Relaxed structures: Pmc21 InGaN2(100) [wurtzite (11-20)] on Pnma CaSnO3(010)

1 cell of InGaN2(100) on 1 of CaSnO3(010), with [001] along [001]; the film is strained by +1.1% and −2.8% in the plane and +1.0% along its normal. The learned potential PET-MAD placed the film on the substrate, for up to three pairs of terminations. DFT then relaxed up to 6 Å on each side of the interface, with the rest of the substrate held and the rest of the film rigid, and the same atoms of each slab alone.

The strained slab of Pmc21 InGaN2(100) [wurtzite (11-20)] alone (14 Ga, 14 In and 28 N atoms), relaxed in r2SCAN+rVV10:
56
Lattice="5.5101 0 0 0 5.6828 0 0 0 35.84" pbc="T T F"
N 5.276 0.44 6.957
In 3.216 0.61 7.033
In 0.461 2.408 7.033
N 2.521 2.579 6.957
Ga 3.091 3.419 8.599
N 5.04 3.527 8.58
N 2.285 5.175 8.581
Ga 0.336 5.283 8.599
N 5.276 0.446 10.312
In 3.104 0.507 10.296
In 0.349 2.512 10.295
N 2.521 2.574 10.312
Ga 3.099 3.427 11.98
N 5.047 3.517 11.979
N 2.291 5.185 11.981
Ga 0.345 5.276 11.98
N 5.272 0.445 13.666
In 3.102 0.516 13.668
In 0.347 2.504 13.666
N 2.517 2.575 13.668
Ga 3.099 3.427 15.354
N 5.047 3.517 15.353
N 2.291 5.185 15.354
Ga 0.345 5.276 15.353
N 5.272 0.445 17.039
In 3.102 0.516 17.041
In 0.347 2.504 17.039
N 2.517 2.575 17.041
Ga 3.099 3.427 18.727
N 5.047 3.517 18.726
N 2.291 5.185 18.727
Ga 0.345 5.276 18.726
N 5.272 0.445 20.412
In 3.102 0.516 20.414
In 0.347 2.504 20.413
N 2.517 2.575 20.414
Ga 3.099 3.427 22.1
N 5.047 3.517 22.099
N 2.291 5.185 22.1
Ga 0.345 5.276 22.099
N 5.272 0.445 23.785
In 3.102 0.516 23.787
In 0.347 2.504 23.786
N 2.517 2.575 23.787
Ga 3.101 3.447 25.438
Ga 0.347 5.257 25.438
N 5.05 3.498 25.486
N 2.296 5.206 25.488
N 5.249 0.435 27.122
N 2.494 2.586 27.121
In 3.079 0.552 27.225
In 0.325 2.47 27.224
Ga 3.187 3.652 28.571
Ga 0.433 5.049 28.572
N 4.99 3.495 28.891
N 2.235 5.206 28.893

The interface (10 Ca, 14 Ga, 14 In, 28 N, 30 O and 10 Sn atoms), relaxed in r2SCAN+rVV10:
106
Lattice="5.5101 0 0 0 5.6828 0 0 0 56" pbc="T T F"
O 3.226 2.615 7.243
O 5.038 5.455 7.244
Ca 2.883 0.353 7.432
Ca 5.385 3.196 7.433
O 1.038 1.751 8.809
O 1.718 4.591 8.809
Sn 0.018 0.011 9.201
Sn 2.738 2.852 9.2
O 3.804 1.102 9.621
O 4.463 3.944 9.621
O 0.571 0.222 11.175
Ca 5.439 2.531 11.188
O 2.184 3.063 11.175
Ca 2.826 5.372 11.189
O 3.842 1.141 12.718
O 4.423 3.982 12.718
Sn 0 0 13.143
Sn 2.755 2.841 13.143
O 1.087 1.7 13.569
O 1.668 4.542 13.569
Ca 2.678 0.306 15.114
O 3.325 2.624 15.114
Ca 0.077 3.147 15.114
O 4.94 5.465 15.114
O 1.087 1.7 16.66
O 1.668 4.542 16.66
Sn 0 0 17.086
Sn 2.755 2.841 17.086
O 3.842 1.141 17.511
O 4.423 3.982 17.511
O 0.57 0.218 19.057
Ca 5.433 2.535 19.057
O 2.185 3.059 19.057
Ca 2.832 5.377 19.057
O 3.848 1.149 20.608
O 4.412 3.993 20.572
Sn 2.762 2.846 21.016
Sn 5.502 5.679 21.032
O 1.101 1.691 21.432
O 1.655 4.526 21.441
Ca 2.628 0.315 22.992
O 3.37 2.674 22.992
Ca 0.122 3.156 22.971
O 4.912 5.413 23.005
O 1.061 1.68 24.416
O 1.612 4.504 24.508
Sn 2.781 2.888 24.911
Sn 5.477 0.036 24.971
O 3.508 0.834 25.096
O 4.714 3.731 25.58
N 5.251 0.867 26.936
N 2.297 2.593 26.9
Ga 0.342 2.689 26.867
Ga 3.296 0.891 26.996
In 3.24 3.613 28.507
N 5.388 3.516 28.592
In 0.525 5.554 28.583
N 2.677 5.659 28.572
N 5.201 0.906 30.246
N 2.446 2.593 30.22
Ga 0.496 2.658 30.242
Ga 3.262 0.843 30.259
N 5.429 3.52 31.92
In 3.259 3.59 31.922
In 0.504 5.578 31.92
N 2.674 5.649 31.922
Ga 3.256 0.819 33.608
N 5.204 0.909 33.607
N 2.448 2.577 33.608
Ga 0.502 2.667 33.607
N 5.429 3.52 35.293
In 3.259 3.59 35.295
In 0.504 5.578 35.294
N 2.674 5.649 35.295
Ga 3.256 0.819 36.981
N 5.204 0.909 36.98
N 2.448 2.577 36.981
Ga 0.502 2.667 36.98
N 5.429 3.52 38.666
In 3.259 3.59 38.668
In 0.504 5.578 38.667
N 2.674 5.649 38.668
Ga 3.256 0.819 40.354
N 5.204 0.909 40.353
N 2.448 2.577 40.355
Ga 0.502 2.667 40.354
N 5.429 3.52 42.039
In 3.259 3.59 42.041
In 0.504 5.578 42.04
N 2.674 5.649 42.041
Ga 3.256 0.819 43.727
N 5.204 0.909 43.726
N 2.448 2.577 43.728
Ga 0.502 2.667 43.727
N 5.437 3.517 45.402
In 3.264 3.586 45.404
In 0.509 5.583 45.403
N 2.682 5.652 45.404
Ga 3.251 0.817 47.113
N 5.2 0.915 47.123
N 2.444 2.573 47.123
Ga 0.496 2.671 47.113
In 0.63 5.461 48.649
In 3.383 3.709 48.651
N 5.433 3.503 48.759
N 2.679 5.668 48.76

The strained slab of Pmc21 InGaN2(100) [wurtzite (11-20)] alone (14 Ga, 14 In and 28 N atoms), relaxed in r2SCAN+rVV10:
56
Lattice="5.5101 0 0 0 5.6828 0 0 0 35.84" pbc="T T F"
N 5.155 0.89 6.949
N 2.4 2.596 6.95
Ga 3.353 1.044 7.273
Ga 0.598 2.442 7.272
In 3.239 3.625 8.615
In 0.484 5.544 8.615
N 5.402 3.511 8.723
N 2.647 5.658 8.724
Ga 3.256 0.841 10.401
N 5.205 0.888 10.354
Ga 0.501 2.646 10.4
N 2.451 2.598 10.355
N 5.425 3.52 12.053
In 3.254 3.591 12.055
In 0.499 5.579 12.054
N 2.67 5.649 12.055
Ga 3.252 0.819 13.741
N 5.2 0.909 13.74
N 2.444 2.577 13.742
Ga 0.498 2.668 13.741
N 5.425 3.52 15.426
In 3.254 3.591 15.428
In 0.499 5.579 15.427
N 2.67 5.649 15.428
Ga 3.252 0.819 17.114
N 5.2 0.909 17.113
N 2.444 2.577 17.115
Ga 0.498 2.668 17.114
N 5.425 3.52 18.799
In 3.254 3.591 18.801
In 0.499 5.579 18.8
N 2.67 5.649 18.801
Ga 3.252 0.819 20.487
N 5.2 0.909 20.486
N 2.444 2.577 20.488
Ga 0.498 2.668 20.487
N 5.425 3.52 22.172
In 3.254 3.591 22.174
In 0.499 5.579 22.173
N 2.67 5.649 22.174
Ga 3.252 0.819 23.86
N 5.2 0.909 23.859
N 2.444 2.577 23.861
Ga 0.498 2.668 23.86
N 5.433 3.518 25.535
In 3.26 3.586 25.537
In 0.505 5.583 25.537
N 2.678 5.652 25.537
Ga 3.247 0.818 27.246
Ga 0.492 2.671 27.246
N 5.196 0.915 27.256
N 2.44 2.574 27.257
In 3.379 3.709 28.785
In 0.626 5.462 28.783
N 5.428 3.503 28.892
N 2.675 5.669 28.893

The interface (10 Ca, 14 Ga, 14 In, 28 N, 30 O and 10 Sn atoms), relaxed in r2SCAN+rVV10:
106
Lattice="5.5101 0 0 0 5.6828 0 0 0 56" pbc="T T F"
O 3.768 1.106 6.94
O 4.495 3.949 6.939
Sn 5.419 0.029 7.351
Sn 2.847 2.871 7.351
O 1.173 1.613 7.689
O 1.582 4.454 7.69
Ca 2.654 0.288 9.222
Ca 0.101 3.129 9.223
O 3.332 2.624 9.305
O 4.933 5.465 9.306
O 1.091 1.69 10.809
O 1.663 4.531 10.81
Sn 2.755 2.835 11.263
Sn 0 5.676 11.264
O 3.842 1.141 11.687
O 4.423 3.982 11.687
O 0.57 0.218 13.233
Ca 5.433 2.535 13.233
O 2.185 3.059 13.233
Ca 2.832 5.377 13.233
O 3.842 1.141 14.779
O 4.423 3.982 14.779
Sn 0 0 15.204
Sn 2.755 2.841 15.204
O 1.087 1.7 15.63
O 1.668 4.542 15.63
Ca 2.678 0.306 17.175
O 3.325 2.624 17.175
Ca 0.077 3.147 17.175
O 4.94 5.465 17.175
O 1.087 1.7 18.721
O 1.668 4.542 18.721
Sn 0 0 19.147
Sn 2.755 2.841 19.147
O 3.842 1.141 19.572
O 4.423 3.982 19.572
O 0.566 0.21 21.11
Ca 5.432 2.528 21.113
O 2.186 3.068 21.109
Ca 2.833 5.384 21.114
O 3.849 1.144 22.682
O 4.435 3.966 22.7
Sn 2.728 2.848 23.077
Sn 0.026 5.676 23.086
O 1.07 1.712 23.44
O 1.696 4.565 23.484
Ca 2.83 0.33 24.944
Ca 5.434 3.068 24.895
O 3.141 2.634 25.07
O 5.076 5.532 25.076
In 3.091 3.348 27.136
In 0.288 5.312 27.141
N 2.416 5.375 27.137
N 5.227 3.264 27.199
Ga 3.002 0.527 28.787
N 4.951 0.656 28.772
N 2.216 2.29 28.754
Ga 0.266 2.413 28.808
N 5.2 3.247 30.502
In 3.031 3.299 30.465
In 0.27 5.309 30.463
N 2.441 5.364 30.485
Ga 3.026 0.538 32.156
N 4.974 0.628 32.155
N 2.218 2.295 32.157
Ga 0.272 2.386 32.156
N 5.199 3.238 33.842
In 3.029 3.309 33.843
In 0.274 5.297 33.842
N 2.444 5.368 33.843
Ga 3.026 0.538 35.529
N 4.974 0.628 35.528
N 2.218 2.295 35.53
Ga 0.272 2.386 35.529
N 5.199 3.238 37.215
In 3.029 3.309 37.216
In 0.274 5.297 37.215
N 2.444 5.368 37.216
Ga 3.026 0.538 38.902
N 4.974 0.628 38.901
N 2.218 2.295 38.903
Ga 0.272 2.386 38.902
N 5.199 3.238 40.588
In 3.029 3.309 40.589
In 0.274 5.297 40.588
N 2.444 5.368 40.59
Ga 3.026 0.538 42.275
N 4.974 0.628 42.274
N 2.218 2.295 42.276
Ga 0.272 2.386 42.275
N 5.199 3.238 43.961
In 3.029 3.309 43.962
In 0.274 5.297 43.961
N 2.444 5.368 43.963
Ga 3.028 0.558 45.614
Ga 0.274 2.367 45.614
N 4.977 0.609 45.661
N 2.223 2.316 45.663
N 5.176 3.228 47.297
N 2.421 5.38 47.297
In 3.006 3.346 47.401
In 0.252 5.263 47.4
Ga 3.114 0.763 48.746
Ga 0.36 2.16 48.747
N 4.917 0.606 49.067
N 2.162 2.317 49.069
